Relaxed structures: Pm-3m TiRu(100) on I-4 Cu2ZnGeTe4(001)

8 cells of TiRu(100) on 2 of Cu2ZnGeTe4(001), with [01-1] along [110]; the film is strained by −2.2% and −2.2% in the plane and +0.9% along its normal. The learned potential PET-MAD placed the film on the substrate, for up to three pairs of terminations. DFT then relaxed up to 6 Å on each side of the interface, with the rest of the substrate held and the rest of the film rigid, and the same atoms of each slab alone.

The interface (16 Cu, 8 Ge, 32 Ru, 32 Te, 32 Ti and 8 Zn atoms), relaxed in r2SCAN+rVV10:
128
Lattice="5.9938 5.9938 0 -5.9938 5.9938 0 0 0 48" pbc="T T F"
Ge 1.368 9.97 7.141
Te 1.425 7.291 7.252
Te 1.09 2.091 7.466
Te -1.075 3.926 7.477
Te -1.348 10.322 7.451
Cu 3.636 6.529 8.263
Cu 2.914 8.94 8.885
Zn 0.06 0.183 8.954
Cu 2.967 3.017 8.961
Zn -0.08 5.886 8.972
Te -1.522 7.536 10.421
Te 1.458 10.464 10.429
Te 1.525 4.445 10.515
Te -1.576 1.617 10.55
Cu 0 2.997 11.992
Ge -2.997 5.994 11.992
Ge 2.997 5.994 11.992
Cu 0 8.991 11.992
Te 1.432 1.493 13.5
Te -1.432 4.501 13.5
Te 1.432 7.486 13.5
Te -1.432 10.495 13.5
Cu 0 0 14.975
Zn -2.997 2.997 14.975
Zn 2.997 2.997 14.975
Cu 0 5.994 14.975
Te -4.501 4.562 16.45
Te 1.493 4.562 16.45
Te -1.493 7.426 16.45
Te 4.501 7.426 16.45
Ge 0 2.997 17.957
Cu -2.997 5.994 17.957
Cu 2.997 5.994 17.957
Ge 0 8.991 17.957
Te -1.565 4.489 19.465
Te 4.429 4.489 19.465
Te -4.429 7.498 19.465
Te 1.565 7.498 19.465
Zn 0 0 20.94
Cu -2.997 2.997 20.94
Cu 2.997 2.997 20.94
Zn 0 5.994 20.94
Te -1.504 1.565 22.415
Te 1.504 4.429 22.415
Te -1.504 7.559 22.415
Te 1.504 10.423 22.415
Cu 0 2.997 23.922
Ge -2.997 5.994 23.922
Ge 2.997 5.994 23.922
Cu 0 8.991 23.922
Te -1.3 10.583 25.427
Te 1.459 1.572 25.48
Te -1.434 4.492 25.465
Te 1.359 7.435 25.475
Zn -2.879 9.073 26.767
Zn 2.973 8.93 26.857
Cu -5.889 6.061 26.986
Cu -0.044 5.938 27.084
Te -1.348 7.714 28.449
Te 1.741 4.601 28.456
Te 4.474 7.36 28.463
Cu -4.426 7.537 28.519
Te 1.391 10.416 28.452
Ge -1.396 4.515 28.719
Ru 0.046 3.043 30.105
Ru -2.896 5.988 30.057
Ru -2.908 3.038 30.189
Ru -5.914 6.028 30.229
Ru 0.063 6.01 30.178
Ru 3.064 6.026 30.265
Ru -2.938 9.008 30.252
Ru 0.072 9.016 30.27
Ti -1.429 4.527 31.613
Ti -4.422 7.518 31.581
Ti 1.57 7.524 31.635
Ti -1.426 10.521 31.634
Ti -1.418 1.535 31.657
Ti -4.417 4.536 31.653
Ti 1.558 4.519 31.658
Ti -1.435 7.511 31.654
Ru -2.926 3.031 33.243
Ru 0.073 3.027 33.235
Ru -5.92 6.03 33.242
Ru -2.928 6.028 33.231
Ru 0.069 6.027 33.241
Ru -2.929 9.02 33.248
Ru 3.067 6.028 33.256
Ru 0.071 9.024 33.256
Ti -1.428 1.533 34.765
Ti -4.427 4.533 34.764
Ti -1.429 4.53 34.759
Ti 1.569 4.531 34.765
Ti -4.426 7.529 34.753
Ti -1.43 7.529 34.764
Ti 1.568 7.529 34.762
Ti -1.429 10.524 34.759
Ru -2.928 3.034 36.32
Ru 0.069 3.034 36.32
Ru -5.925 6.031 36.32
Ru -2.928 6.031 36.32
Ru 0.069 6.031 36.32
Ru 3.066 6.031 36.32
Ru -2.928 9.028 36.32
Ru 0.069 9.028 36.32
Ti -1.429 1.537 37.853
Ti -4.426 4.534 37.853
Ti -1.429 4.534 37.853
Ti 1.568 4.534 37.853
Ti -4.426 7.531 37.853
Ti -1.429 7.531 37.853
Ti 1.568 7.531 37.853
Ti -1.429 10.528 37.853
Ru -2.928 3.031 39.436
Ru 0.069 3.031 39.436
Ru -5.925 6.028 39.436
Ru -2.928 6.028 39.436
Ru 0.069 6.028 39.436
Ru 3.066 6.028 39.436
Ru -2.928 9.025 39.436
Ru 0.069 9.025 39.436
Ti -1.43 1.538 40.909
Ti -4.427 4.535 40.909
Ti -1.43 4.535 40.909
Ti 1.567 4.535 40.909
Ti -4.427 7.532 40.909
Ti -1.43 7.532 40.909
Ti 1.567 7.532 40.909
Ti -1.43 10.529 40.909

The slab of I-4 Cu2ZnGeTe4(001) alone (16 Cu, 8 Ge, 32 Te and 8 Zn atoms), relaxed in r2SCAN+rVV10:
64
Lattice="5.9938 5.9938 0 -5.9938 5.9938 0 0 0 35.84" pbc="T T F"
Ge 1.368 9.97 7.089
Te 1.425 7.291 7.199
Te 1.09 2.091 7.413
Te -1.075 3.926 7.425
Te -1.348 10.322 7.398
Cu 3.636 6.529 8.21
Cu 2.914 8.94 8.832
Zn 0.06 0.183 8.901
Cu 2.967 3.017 8.909
Zn -0.08 5.886 8.919
Te -1.522 7.536 10.368
Te 1.458 10.464 10.376
Te -1.576 1.617 10.498
Te 1.525 4.445 10.463
Cu 0 2.997 11.939
Ge -2.997 5.994 11.939
Ge 2.997 5.994 11.939
Cu 0 8.991 11.939
Te 1.432 1.493 13.447
Te -1.432 4.501 13.447
Te 1.432 7.486 13.447
Te -1.432 10.495 13.447
Cu 0 0 14.922
Zn -2.997 2.997 14.922
Zn 2.997 2.997 14.922
Cu 0 5.994 14.922
Te -4.501 4.562 16.397
Te 1.493 4.562 16.397
Te -1.493 7.426 16.397
Te 4.501 7.426 16.397
Ge 0 2.997 17.904
Cu -2.997 5.994 17.904
Cu 2.997 5.994 17.904
Ge 0 8.991 17.904
Te -1.565 4.489 19.412
Te 4.429 4.489 19.412
Te -4.429 7.498 19.412
Te 1.565 7.498 19.412
Zn 0 0 20.887
Cu -2.997 2.997 20.887
Cu 2.997 2.997 20.887
Zn 0 5.994 20.887
Te -1.504 1.565 22.362
Te 1.504 4.429 22.362
Te -1.504 7.559 22.362
Te 1.504 10.423 22.362
Cu 0 2.997 23.869
Ge -2.997 5.994 23.869
Ge 2.997 5.994 23.869
Cu 0 8.991 23.869
Te 1.563 1.631 25.337
Te -1.268 10.632 25.345
Te -1.464 4.465 25.362
Te 1.389 7.446 25.408
Cu 0.108 0.177 26.913
Zn -3.083 3.093 26.938
Cu -0.297 6.103 26.914
Zn -2.783 9.2 26.9
Te 1.323 4.503 28.219
Cu -3.603 6.352 28.228
Te 4.269 7.343 28.428
Te 1.122 10.215 28.393
Te -1.475 7.663 28.507
Ge 0.726 2.028 28.661

The strained slab of Pm-3m TiRu(100) alone (32 Ru and 32 Ti atoms), relaxed in r2SCAN+rVV10:
64
Lattice="5.9938 5.9938 0 -5.9938 5.9938 0 0 0 24" pbc="T T F"
Ru -2.924 3.056 6.686
Ru 0.073 3.056 6.686
Ru -5.92 6.053 6.686
Ru -2.924 6.053 6.686
Ru 0.073 6.053 6.686
Ru 3.07 6.053 6.686
Ru -2.924 9.05 6.686
Ru 0.073 9.05 6.686
Ti -1.425 1.558 7.962
Ti -4.422 4.555 7.962
Ti -1.425 4.555 7.962
Ti 1.572 4.555 7.962
Ti -4.422 7.552 7.962
Ti -1.425 7.551 7.961
Ti 1.572 7.552 7.961
Ti -1.425 10.548 7.962
Ru -2.923 3.057 9.637
Ru 0.074 3.057 9.637
Ru -5.92 6.053 9.637
Ru -2.923 6.053 9.637
Ru 0.074 6.054 9.637
Ru 3.071 6.053 9.637
Ru -2.923 9.05 9.637
Ru 0.074 9.05 9.637
Ti -1.424 1.559 11.103
Ti -4.421 4.555 11.103
Ti -1.424 4.556 11.103
Ti 1.573 4.556 11.103
Ti -4.421 7.552 11.103
Ti -1.424 7.552 11.103
Ti 1.573 7.552 11.103
Ti -1.424 10.549 11.103
Ru -2.923 3.057 12.688
Ru 0.074 3.057 12.688
Ru -5.92 6.054 12.688
Ru -2.923 6.054 12.688
Ru 0.074 6.054 12.688
Ru 3.071 6.054 12.688
Ru -2.923 9.051 12.688
Ru 0.074 9.051 12.688
Ti -1.424 1.56 14.22
Ti -4.42 4.557 14.22
Ti -1.424 4.557 14.22
Ti 1.573 4.557 14.22
Ti -4.42 7.554 14.22
Ti -1.424 7.554 14.22
Ti 1.573 7.554 14.22
Ti -1.424 10.551 14.22
Ru -2.923 3.054 15.803
Ru 0.074 3.054 15.803
Ru -5.92 6.051 15.803
Ru -2.923 6.051 15.803
Ru 0.074 6.051 15.803
Ru 3.071 6.051 15.803
Ru -2.923 9.048 15.803
Ru 0.074 9.048 15.803
Ti -1.425 1.561 17.276
Ti -4.422 4.558 17.276
Ti -1.425 4.558 17.276
Ti 1.572 4.558 17.276
Ti -4.422 7.555 17.276
Ti -1.425 7.555 17.276
Ti 1.572 7.555 17.276
Ti -1.425 10.552 17.276

The interface (16 Cu, 8 Ge, 32 Ru, 32 Te, 32 Ti and 8 Zn atoms), relaxed in r2SCAN+rVV10:
128
Lattice="5.9938 5.9938 0 -5.9938 5.9938 0 0 0 48" pbc="T T F"
Ge 1.368 9.97 7.028
Te 1.425 7.291 7.138
Te -1.348 10.322 7.337
Te 1.09 2.091 7.352
Te -1.075 3.926 7.364
Cu 3.636 6.529 8.149
Zn 0.06 0.183 8.84
Cu 2.967 3.017 8.848
Cu 2.914 8.94 8.771
Zn -0.08 5.886 8.858
Te -1.522 7.536 10.307
Te 1.458 10.464 10.315
Te -1.576 1.617 10.436
Te 1.525 4.445 10.402
Cu 0 2.997 11.879
Ge -2.997 5.994 11.879
Ge 2.997 5.994 11.879
Cu 0 8.991 11.879
Te 1.432 1.493 13.386
Te -1.432 4.501 13.386
Te 1.432 7.486 13.386
Te -1.432 10.495 13.386
Cu 0 0 14.861
Zn -2.997 2.997 14.861
Zn 2.997 2.997 14.861
Cu 0 5.994 14.861
Te -4.501 4.562 16.336
Te 1.493 4.562 16.336
Te -1.493 7.426 16.336
Te 4.501 7.426 16.336
Ge 0 2.997 17.843
Cu -2.997 5.994 17.843
Cu 2.997 5.994 17.843
Ge 0 8.991 17.843
Te -1.565 4.489 19.351
Te 4.429 4.489 19.351
Te -4.429 7.498 19.351
Te 1.565 7.498 19.351
Zn 0 0 20.826
Cu -2.997 2.997 20.826
Cu 2.997 2.997 20.826
Zn 0 5.994 20.826
Te -1.504 1.565 22.301
Te 1.504 4.429 22.301
Te -1.504 7.559 22.301
Te 1.504 10.423 22.301
Cu 0 2.997 23.808
Ge -2.997 5.994 23.808
Ge 2.997 5.994 23.808
Cu 0 8.991 23.808
Te -1.222 10.678 25.247
Te 1.493 1.601 25.329
Te -1.465 4.428 25.401
Te 1.249 7.316 25.362
Zn -2.813 9.16 26.496
Zn 2.859 8.866 26.634
Cu -5.822 6.156 26.904
Cu -0.232 5.804 27.17
Te 1.717 4.432 28.336
Te 4.334 7.275 28.34
Te -1.539 7.742 28.343
Te 1.242 10.303 28.328
Cu 1.415 1.482 28.808
Ge -1.527 4.483 29.14
Ti -0.034 2.921 30.395
Ti 2.968 5.94 30.421
Ti 5.912 5.929 30.411
Ti -3.095 5.985 30.373
Ti 0.015 6.02 30.37
Ti 2.902 8.907 30.384
Ti -0.065 8.972 30.43
Ti 2.964 2.975 30.472
Ru -1.55 4.462 31.942
Ru 1.444 1.458 31.966
Ru 1.447 4.459 31.988
Ru 4.443 4.458 31.961
Ru 4.445 7.448 31.988
Ru -1.55 7.453 31.986
Ru 1.45 7.456 31.951
Ru 1.441 10.456 31.983
Ti -0.056 2.962 33.52
Ti 2.948 2.96 33.541
Ti -3.044 5.95 33.515
Ti -0.053 5.954 33.51
Ti 2.943 5.958 33.536
Ti 5.941 5.952 33.531
Ti -0.048 8.95 33.537
Ti 2.947 8.955 33.512
Ru 1.448 1.458 35.053
Ru -1.549 4.456 35.053
Ru 1.445 4.456 35.063
Ru 4.445 4.456 35.063
Ru -1.548 7.45 35.063
Ru 1.448 7.452 35.061
Ru 4.444 7.454 35.063
Ru 1.45 10.448 35.062
Ti -0.05 2.957 36.641
Ti 2.947 2.957 36.641
Ti -3.047 5.954 36.641
Ti -0.05 5.954 36.641
Ti 2.947 5.954 36.641
Ti 5.944 5.954 36.641
Ti -0.05 8.951 36.641
Ti 2.947 8.951 36.641
Ru 1.449 1.458 38.122
Ru -1.548 4.455 38.122
Ru 1.449 4.455 38.122
Ru 4.446 4.455 38.122
Ru -1.548 7.452 38.122
Ru 1.449 7.452 38.122
Ru 4.446 7.452 38.122
Ru 1.449 10.449 38.122
Ti -0.051 2.955 39.767
Ti 2.946 2.955 39.767
Ti -3.047 5.952 39.767
Ti -0.051 5.952 39.767
Ti 2.946 5.952 39.767
Ti 5.943 5.952 39.767
Ti -0.051 8.949 39.767
Ti 2.946 8.949 39.767
Ru 1.448 1.457 41.04
Ru -1.549 4.454 41.04
Ru 1.448 4.454 41.04
Ru 4.445 4.454 41.04
Ru -1.549 7.451 41.04
Ru 1.448 7.451 41.04
Ru 4.445 7.451 41.04
Ru 1.448 10.448 41.04

The strained slab of Pm-3m TiRu(100) alone (32 Ru and 32 Ti atoms), relaxed in r2SCAN+rVV10:
64
Lattice="5.9938 5.9938 0 -5.9938 5.9938 0 0 0 24" pbc="T T F"
Ti -0.053 2.957 6.723
Ti 2.943 2.958 6.723
Ti -3.05 5.955 6.723
Ti -0.053 5.953 6.723
Ti 2.944 5.955 6.723
Ti 5.94 5.954 6.723
Ti -0.053 8.951 6.723
Ti 2.944 8.951 6.723
Ru 1.444 1.452 8.155
Ru -1.553 4.449 8.155
Ru 1.444 4.449 8.155
Ru 4.441 4.449 8.155
Ru -1.553 7.446 8.155
Ru 1.444 7.446 8.155
Ru 4.441 7.446 8.155
Ru 1.444 10.443 8.155
Ti -0.054 2.953 9.771
Ti 2.943 2.953 9.771
Ti -0.054 5.95 9.771
Ti 5.94 5.95 9.771
Ti -3.051 5.95 9.771
Ti 2.943 5.95 9.771
Ti -0.054 8.947 9.771
Ti 2.943 8.947 9.771
Ru 1.444 1.455 11.286
Ru -1.552 4.452 11.287
Ru 1.444 4.452 11.287
Ru 4.441 4.452 11.287
Ru -1.553 7.448 11.286
Ru 1.444 7.448 11.286
Ru 4.441 7.448 11.286
Ru 1.444 10.445 11.286
Ti -0.054 2.953 12.875
Ti 2.943 2.953 12.875
Ti -3.051 5.95 12.875
Ti -0.054 5.95 12.875
Ti 2.943 5.95 12.875
Ti 5.939 5.95 12.875
Ti -0.054 8.947 12.875
Ti 2.943 8.947 12.875
Ru 1.445 1.454 14.356
Ru -1.552 4.451 14.356
Ru 1.445 4.451 14.356
Ru 4.442 4.451 14.356
Ru -1.552 7.448 14.356
Ru 1.445 7.448 14.356
Ru 4.442 7.448 14.356
Ru 1.445 10.444 14.356
Ti -0.055 2.951 16.001
Ti 2.942 2.951 16.001
Ti -3.052 5.948 16.001
Ti -0.055 5.948 16.001
Ti 2.942 5.948 16.001
Ti 5.939 5.948 16.001
Ti -0.055 8.944 16.001
Ti 2.942 8.944 16.001
Ru 1.444 1.453 17.274
Ru -1.553 4.45 17.274
Ru 1.444 4.45 17.274
Ru 4.44 4.45 17.274
Ru -1.553 7.447 17.274
Ru 1.444 7.447 17.274
Ru 4.44 7.447 17.274
Ru 1.444 10.444 17.274
